Relaxed structures from a DFT study of Si on Ga's site at the perfect basal screw dislocation in GaN (P63mc)

They can include metastable forms and reference structures, such as a clean host or a free molecule. Learned potentials proposed many of the starting structures, and made any amorphous part.

The defect in the dipole's cell (Ga287N288Si, charge +1), relaxed in r2SCAN:
576
Lattice="16.6421 -15.5336 1.5917 16.5744 15.5336 -1.592 0 0 12.7345" pbc="T T T"
N 23.268 7.441 -0.683
Ga 10.366 8.082 -0.627
N 12.208 7.45 -0.474
Ga 21.431 8.086 -0.516
N 21.434 10.035 -0.497
Ga 12.212 10.667 -0.488
N 21.43 4.873 -0.399
Ga 12.219 5.499 -0.416
N 17.741 7.456 -0.407
Ga 15.898 8.092 -0.398
N 15.902 10.04 -0.402
Ga 17.74 10.679 -0.397
Ga 21.42 2.932 -0.262
N 15.908 4.864 -0.312
Ga 17.736 5.512 -0.316
N 17.736 12.628 -0.323
Ga 15.897 13.266 -0.298
N 12.207 2.262 -0.182
N 17.751 2.279 -0.153
Ga 15.901 2.916 -0.15
N 15.934 -0.314 0.134
Ga 17.759 0.33 0.113
N 21.447 -0.308 0.197
Ga 12.239 0.317 0.181
N 3.86 2.275 0.208
Ga 29.738 2.912 0.189
N 17.769 -2.897 0.322
Ga 15.928 -2.267 0.299
Ga 23.261 0.342 0.298
N 25.996 2.248 0.347
N 12.245 -2.918 0.39
Ga 21.461 -2.273 0.418
N 10.43 -0.324 0.377
Ga 10.411 -2.268 0.532
N 23.297 -2.891 0.629
Ga 7.61 2.904 0.562
N 7.614 4.853 0.612
Ga 26.054 5.494 0.63
N 10.402 -5.499 0.653
Ga 23.308 -4.851 0.656
N 27.013 -5.498 0.939
Ga 6.699 -4.85 0.938
Ga 24.203 8.089 0.887
N 6.69 -2.897 0.965
Ga 24.223 2.904 1.036
N 24.22 4.851 0.986
Ga 9.444 5.489 0.965
N 9.432 7.443 0.951
Ga 27.023 -2.272 1.059
N 20.501 7.458 1.092
Ga 13.135 8.086 1.125
N 13.14 10.034 1.11
Ga 20.505 10.679 1.114
N 28.855 -2.918 1.202
Ga 4.855 -2.27 1.176
N 27.037 -0.325 1.211
N 9.395 2.248 1.245
N 13.15 4.858 1.2
Ga 20.498 5.515 1.196
N 14.978 7.452 1.193
Ga 18.661 8.097 1.18
N 18.665 10.044 1.187
Ga 14.977 10.675 1.192
Ga 6.644 0.351 1.319
N 18.665 4.873 1.278
Ga 14.982 5.503 1.267
N 14.976 12.624 1.278
Ga 18.659 13.267 1.278
N 4.838 -0.32 1.391
Ga 28.851 0.316 1.409
N 20.473 2.276 1.36
Ga 13.14 2.912 1.398
Ga 18.648 2.926 1.432
N 32.536 -0.318 1.454
Ga 1.149 0.328 1.481
N 14.981 2.271 1.458
N 14.996 -13.263 1.721
N 18.687 -0.313 1.729
Ga 15.001 0.321 1.71
Ga 20.508 0.337 1.744
Ga 18.68 -12.612 1.752
N 13.178 -0.322 1.787
N 28.811 2.261 1.774
Ga 4.795 2.926 1.84
N 18.698 -10.661 1.912
Ga 15.015 -10.031 1.92
N 15.008 -2.908 1.906
Ga 18.691 -2.268 1.908
Ga 26.991 2.909 1.938
N 13.178 -10.675 1.985
Ga 20.535 -10.021 1.999
N 15.007 -8.08 1.992
Ga 18.695 -7.439 2.008
N 18.697 -5.486 1.999
Ga 15.008 -4.858 1.993
N 20.53 -2.898 2.011
Ga 13.169 -2.271 1.954
N 24.293 -0.314 2.023
Ga 9.445 0.32 1.96
N 6.59 2.242 2.025
N 20.534 -8.071 2.096
Ga 13.168 -7.446 2.06
N 13.17 -5.498 2.075
Ga 20.538 -4.856 2.073
N 9.463 -8.091 2.234
N 9.462 -2.906 2.166
Ga 24.25 -2.262 2.231
N 26.996 4.851 2.18
Ga 6.664 5.489 2.193
Ga 24.236 -7.45 2.302
N 24.243 -5.492 2.27
Ga 9.472 -4.854 2.259
N 7.633 -5.493 2.509
Ga 26.082 -4.86 2.518
Ga 7.64 -2.256 2.546
N 23.268 7.443 2.499
N 26.072 -2.907 2.609
N 10.39 4.85 2.598
Ga 23.272 5.493 2.587
Ga 10.367 8.081 2.557
N 12.209 7.449 2.71
Ga 21.432 8.095 2.67
N 21.436 10.043 2.69
Ga 12.212 10.666 2.696
N 3.923 -2.904 2.766
Ga 29.781 -2.274 2.821
N 7.688 -0.313 2.758
Ga 26.058 0.316 2.81
N 23.195 2.237 2.752
Ga 10.381 2.907 2.834
N 21.43 4.872 2.783
Ga 12.221 5.498 2.768
N 17.74 7.457 2.778
Ga 15.897 8.092 2.786
N 15.901 10.04 2.783
Ga 17.739 10.681 2.788
Ga 21.404 2.925 2.932
N 15.908 4.864 2.873
Ga 17.739 5.511 2.864
N 17.736 12.63 2.862
Ga 15.897 13.266 2.886
N 2.077 -0.317 3.047
N 29.784 -0.324 2.986
Ga 3.901 0.34 3.032
N 12.212 2.263 3.001
N 17.734 2.275 3.048
Ga 15.896 2.916 3.039
Ga 31.61 0.321 3.064
N 17.756 -13.259 3.321
Ga 15.925 -12.618 3.328
N 15.93 -0.317 3.32
Ga 17.755 0.326 3.295
N 21.445 -0.316 3.387
Ga 12.241 0.317 3.364
N 3.86 2.275 3.392
Ga 29.747 2.912 3.375
N 15.937 -10.669 3.498
Ga 17.774 -10.025 3.509
N 17.768 -2.902 3.507
Ga 15.928 -2.269 3.483
Ga 23.255 0.344 3.468
N 26.002 2.248 3.528
N 21.464 -10.656 3.592
Ga 12.256 -10.032 3.602
N 17.771 -8.074 3.593
Ga 15.931 -7.442 3.584
N 15.933 -5.492 3.587
Ga 17.771 -4.855 3.582
N 12.245 -2.917 3.573
Ga 21.462 -2.273 3.602
N 10.431 -0.324 3.561
N 12.239 -8.083 3.66
Ga 21.465 -7.443 3.702
N 21.469 -5.487 3.681
Ga 12.244 -4.864 3.672
Ga 10.412 -2.267 3.716
Ga 7.611 2.904 3.745
Ga 10.401 -7.447 3.811
N 10.403 -5.498 3.837
Ga 23.309 -4.851 3.839
N 23.298 -2.892 3.813
N 7.614 4.853 3.795
Ga 26.056 5.495 3.811
N 23.303 -8.089 3.873
N 27.014 -5.499 4.123
Ga 6.7 -4.845 4.123
N 6.69 -2.893 4.149
Ga 9.444 5.49 4.149
N 9.431 7.444 4.135
Ga 24.204 8.09 4.067
Ga 27.024 -2.273 4.241
Ga 24.229 2.907 4.195
N 24.222 4.852 4.168
N 20.502 7.458 4.278
Ga 13.135 8.085 4.309
N 13.139 10.034 4.294
Ga 20.505 10.68 4.299
N 28.855 -2.919 4.386
Ga 4.854 -2.27 4.359
N 27.037 -0.325 4.393
N 9.395 2.248 4.427
N 13.151 4.858 4.385
Ga 20.499 5.514 4.374
N 14.978 7.451 4.379
Ga 18.661 8.097 4.363
N 18.665 10.044 4.371
Ga 14.976 10.675 4.376
Ga 6.644 0.351 4.503
N 18.667 4.871 4.463
Ga 14.983 5.502 4.451
N 14.975 12.624 4.463
Ga 18.659 13.268 4.462
N 4.838 -0.32 4.575
N 32.535 -0.318 4.64
Ga 28.851 0.315 4.592
N 14.981 2.271 4.649
N 20.473 2.276 4.59
Ga 13.14 2.911 4.585
Ga 18.648 2.924 4.62
Ga 1.149 0.328 4.665
N 15.002 -13.264 4.907
Ga 18.679 -12.612 4.935
N 18.685 -0.316 4.913
Ga 15 0.321 4.894
Ga 20.506 0.334 4.93
N 13.178 -0.322 4.971
N 28.813 2.261 4.958
Ga 4.795 2.926 5.024
N 18.697 -10.661 5.095
Ga 15.017 -10.03 5.104
N 15.008 -2.908 5.091
Ga 13.169 -2.272 5.138
Ga 18.69 -2.269 5.091
Ga 9.445 0.319 5.144
Ga 26.995 2.911 5.118
N 13.18 -10.675 5.169
Ga 20.535 -10.021 5.183
N 15.008 -8.08 5.176
Ga 13.169 -7.446 5.244
Ga 18.695 -7.438 5.192
N 18.698 -5.485 5.183
Ga 15.008 -4.859 5.177
N 20.531 -2.896 5.196
N 24.29 -0.312 5.21
N 6.591 2.242 5.208
N 20.534 -8.071 5.279
N 13.17 -5.498 5.259
Ga 20.538 -4.854 5.256
N 9.463 -2.906 5.349
N 9.464 -8.09 5.418
Ga 9.472 -4.854 5.442
Ga 24.25 -2.261 5.413
N 26.997 4.851 5.363
Ga 6.664 5.489 5.377
Ga 24.236 -7.448 5.486
N 24.242 -5.49 5.454
N 7.633 -5.493 5.694
Ga 26.081 -4.859 5.702
Ga 7.64 -2.256 5.731
N 23.268 7.442 5.682
Ga 10.365 8.083 5.741
N 26.071 -2.906 5.792
N 10.389 4.85 5.781
Ga 23.275 5.498 5.763
N 7.687 -0.313 5.942
N 23.195 2.234 5.943
N 12.207 7.45 5.893
Ga 21.431 8.087 5.856
N 21.434 10.036 5.876
Ga 12.211 10.668 5.88
N 3.923 -2.904 5.952
Ga 29.78 -2.274 6.005
Ga 26.056 0.314 5.989
Ga 10.379 2.907 6.017
N 21.434 4.873 5.973
Ga 12.219 5.499 5.951
Ga 17.74 5.51 6.045
N 17.742 7.455 5.964
Ga 15.898 8.092 5.97
N 15.902 10.04 5.967
Ga 17.74 10.679 5.972
N 17.736 12.628 6.047
Ga 21.42 2.934 6.125
N 15.911 4.861 6.058
Ga 15.897 13.265 6.07
N 2.077 -0.317 6.231
N 29.78 -0.323 6.172
Ga 3.902 0.34 6.216
Ga 31.608 0.321 6.249
N 12.207 2.262 6.184
N 17.752 2.274 6.248
Ga 15.901 2.913 6.228
N 17.757 -13.26 6.506
Ga 15.926 -12.619 6.515
N 15.931 -0.316 6.505
Ga 12.239 0.317 6.548
Ga 17.757 0.323 6.479
N 21.438 -0.301 6.582
N 3.861 2.275 6.576
Ga 29.743 2.912 6.562
N 15.938 -10.669 6.683
Ga 17.775 -10.025 6.693
N 17.769 -2.899 6.693
Ga 15.927 -2.269 6.667
N 10.43 -0.325 6.745
Ga 23.254 0.344 6.656
N 26.003 2.25 6.71
N 21.464 -10.656 6.776
Ga 12.258 -10.032 6.785
N 12.239 -8.083 6.843
N 17.771 -8.074 6.777
Ga 15.931 -7.442 6.768
N 15.933 -5.491 6.771
Ga 17.771 -4.854 6.766
N 12.245 -2.918 6.757
Ga 21.459 -2.269 6.787
Ga 21.466 -7.442 6.885
N 21.471 -5.486 6.864
Ga 12.244 -4.864 6.856
Ga 10.412 -2.268 6.9
Ga 7.61 2.904 6.929
Ga 10.401 -7.447 6.994
N 10.403 -5.498 7.021
Ga 23.309 -4.846 7.024
N 23.298 -2.882 6.999
N 7.614 4.853 6.979
Ga 26.065 5.499 6.995
N 23.303 -8.089 7.056
N 27.012 -5.497 7.308
Ga 6.7 -4.85 7.309
N 6.69 -2.897 7.333
Ga 24.246 2.932 7.341
Ga 9.444 5.489 7.332
N 9.431 7.443 7.318
Ga 24.2 8.079 7.255
Ga 27.02 -2.27 7.425
N 24.223 4.858 7.35
Ga 4.855 -2.27 7.543
N 20.506 7.433 7.471
Ga 13.134 8.087 7.492
Ga 18.663 8.091 7.548
N 13.139 10.035 7.477
Ga 20.505 10.681 7.482
N 28.852 -2.917 7.57
N 27.026 -0.322 7.579
N 9.394 2.247 7.611
N 13.149 4.859 7.567
Ga 14.98 5.503 7.633
Ga 20.498 5.492 7.559
N 14.976 7.452 7.561
N 18.668 10.038 7.555
Ga 14.976 10.675 7.559
N 14.974 12.624 7.646
Ga 18.659 13.268 7.646
Ga 6.644 0.351 7.686
N 18.669 4.866 7.65
N 4.838 -0.32 7.759
N 32.536 -0.319 7.823
Ga 1.149 0.328 7.848
Ga 28.844 0.315 7.778
N 14.973 2.269 7.829
Ga 13.135 2.912 7.766
Ga 18.644 2.926 7.822
N 20.533 2.319 7.885
N 14.999 -13.264 8.092
Ga 18.68 -12.612 8.12
N 18.693 -0.306 8.1
Ga 14.998 0.32 8.078
Ga 20.516 0.319 8.139
N 28.803 2.261 8.145
N 13.176 -0.323 8.155
Ga 4.795 2.927 8.207
N 18.698 -10.661 8.279
Ga 15.017 -10.031 8.288
N 15.008 -2.908 8.275
Ga 13.168 -2.272 8.322
Ga 18.691 -2.268 8.275
Ga 9.444 0.319 8.327
Ga 26.983 2.91 8.309
N 13.179 -10.675 8.354
Ga 20.535 -10.021 8.366
N 15.008 -8.08 8.36
Ga 13.169 -7.446 8.428
Ga 18.694 -7.439 8.376
N 13.171 -5.498 8.443
N 18.696 -5.486 8.367
Ga 15.008 -4.859 8.361
Ga 20.537 -4.859 8.438
N 20.528 -2.901 8.377
N 24.269 -0.277 8.406
N 6.59 2.242 8.393
N 20.534 -8.07 8.462
N 9.461 -2.909 8.534
N 26.994 4.85 8.549
N 9.463 -8.09 8.602
N 24.242 -5.491 8.636
Ga 9.471 -4.858 8.627
Ga 24.243 -2.245 8.601
Ga 6.664 5.489 8.56
Ga 24.236 -7.449 8.668
N 7.631 -5.503 8.88
Ga 26.078 -4.854 8.885
Ga 7.64 -2.255 8.914
N 23.254 7.409 8.869
Ga 10.365 8.084 8.924
N 26.064 -2.897 8.975
N 10.389 4.85 8.965
Ga 23.275 5.46 8.958
Ga 21.432 8.093 9.038
N 3.923 -2.904 9.135
N 7.687 -0.313 9.125
Ga 12.219 5.5 9.134
N 12.207 7.45 9.077
N 17.738 7.455 9.145
N 15.902 10.04 9.15
N 21.436 10.037 9.057
Ga 12.21 10.669 9.063
Ga 29.779 -2.273 9.188
Ga 26.044 0.321 9.178
N 23.032 2.284 9.192
Ga 10.378 2.907 9.201
N 21.423 4.706 9.164
N 15.906 4.863 9.239
Ga 17.733 5.514 9.231
Ga 15.895 8.093 9.153
Ga 17.741 10.677 9.155
N 17.736 12.627 9.229
Si 21.398 2.914 9.293
Ga 15.897 13.265 9.253
N 2.077 -0.317 9.415
N 29.78 -0.323 9.353
Ga 3.902 0.34 9.399
Ga 31.608 0.321 9.432
N 12.207 2.262 9.368
N 17.724 2.273 9.416
Ga 15.885 2.916 9.407
N 17.756 -13.259 9.689
Ga 15.926 -12.619 9.698
N 15.929 -0.318 9.688
Ga 12.239 0.317 9.732
Ga 17.75 0.326 9.663
Ga 29.741 2.913 9.744
N 21.442 -0.341 9.762
N 3.861 2.275 9.759
N 15.938 -10.669 9.866
Ga 17.775 -10.025 9.877
N 12.244 -2.918 9.941
N 17.77 -2.895 9.878
Ga 15.926 -2.269 9.851
N 10.429 -0.325 9.928
Ga 23.235 0.338 9.869
N 25.944 2.253 9.883
N 21.464 -10.656 9.959
Ga 12.257 -10.033 9.97
N 12.238 -8.084 10.027
N 17.771 -8.075 9.961
Ga 15.932 -7.441 9.952
N 15.934 -5.49 9.954
N 21.469 -5.486 10.048
Ga 12.243 -4.864 10.04
Ga 17.772 -4.852 9.951
Ga 21.46 -2.294 9.973
Ga 21.466 -7.443 10.069
Ga 10.411 -2.269 10.084
Ga 7.61 2.904 10.113
N 23.303 -8.089 10.239
Ga 10.4 -7.448 10.18
N 10.403 -5.5 10.205
Ga 23.31 -4.852 10.206
N 23.299 -2.892 10.18
N 7.614 4.853 10.162
Ga 26.052 5.492 10.18
Ga 24.198 8.079 10.435
N 27.012 -5.496 10.489
Ga 6.7 -4.847 10.491
N 6.69 -2.896 10.516
N 24.215 4.848 10.539
Ga 9.444 5.49 10.516
N 9.432 7.443 10.502
Ga 27.02 -2.266 10.609
Ga 24.186 2.905 10.6
N 20.508 7.428 10.633
Ga 4.854 -2.269 10.726
N 14.976 7.452 10.745
Ga 13.134 8.087 10.676
Ga 18.664 8.088 10.729
N 13.139 10.035 10.66
N 18.669 10.036 10.737
Ga 14.976 10.676 10.743
Ga 20.505 10.681 10.666
N 28.851 -2.916 10.753
N 27.03 -0.316 10.759
N 9.394 2.248 10.795
N 20.545 2.339 10.796
N 13.148 4.859 10.75
N 18.662 4.872 10.827
Ga 14.979 5.504 10.818
Ga 20.495 5.489 10.753
N 14.975 12.624 10.829
Ga 18.659 13.268 10.829
N 4.838 -0.32 10.942
Ga 6.644 0.351 10.87
N 32.536 -0.319 11.006
Ga 1.149 0.329 11.032
Ga 28.847 0.317 10.959
N 14.972 2.27 11.013
Ga 13.134 2.912 10.951
Ga 18.651 2.932 10.963
N 14.997 -13.264 11.275
Ga 18.68 -12.612 11.303
N 13.176 -0.323 11.338
N 18.699 -0.295 11.278
Ga 14.997 0.321 11.262
Ga 20.522 0.334 11.287
N 28.793 2.264 11.32
Ga 4.795 2.926 11.391
N 13.179 -10.675 11.538
N 18.698 -10.661 11.463
Ga 15.017 -10.03 11.472
Ga 20.535 -10.021 11.55
N 15.008 -8.08 11.543
Ga 15.008 -4.858 11.545
N 15.008 -2.907 11.459
Ga 13.168 -2.272 11.506
Ga 18.694 -2.262 11.46
Ga 9.444 0.319 11.511
Ga 26.968 2.909 11.486
N 20.534 -8.071 11.646
Ga 13.168 -7.446 11.612
Ga 18.694 -7.44 11.559
N 13.17 -5.498 11.626
N 18.696 -5.487 11.55
Ga 20.537 -4.86 11.626
N 20.528 -2.903 11.566
N 24.286 -0.311 11.575
N 6.59 2.242 11.576
N 9.461 -2.908 11.717
N 26.99 4.85 11.729
Ga 6.664 5.489 11.744
N 9.459 -8.093 11.784
N 24.243 -5.492 11.821
Ga 9.47 -4.857 11.809
Ga 24.248 -2.262 11.783
Ga 24.236 -7.45 11.853
N 7.631 -5.503 12.057
Ga 26.081 -4.858 12.069
Ga 7.639 -2.255 12.098
N 10.389 4.85 12.148
Ga 23.274 5.496 12.145
N 26.07 -2.903 12.159
N 3.923 -2.904 12.317
N 7.687 -0.313 12.309
N 23.2 2.236 12.311
Ga 29.78 -2.272 12.371
Ga 26.056 0.319 12.365
Ga 10.378 2.907 12.385
N 29.781 -0.322 12.535
N 2.077 -0.317 12.598
Ga 3.902 0.34 12.583
Ga 31.609 0.322 12.615
N 17.756 -13.259 12.872
Ga 15.925 -12.618 12.881
N 15.938 -10.669 13.049
N 21.464 -10.656 13.143
Ga 17.774 -10.025 13.061
N 17.771 -8.075 13.144
Ga 15.931 -7.442 13.135
N 15.934 -5.491 13.138
Ga 17.771 -4.853 13.133
Ga 12.253 -10.033 13.152
N 12.237 -8.084 13.21
N 21.469 -5.489 13.233
Ga 12.243 -4.864 13.223
Ga 21.466 -7.444 13.253
N 23.303 -8.09 13.423
Ga 10.398 -7.449 13.362
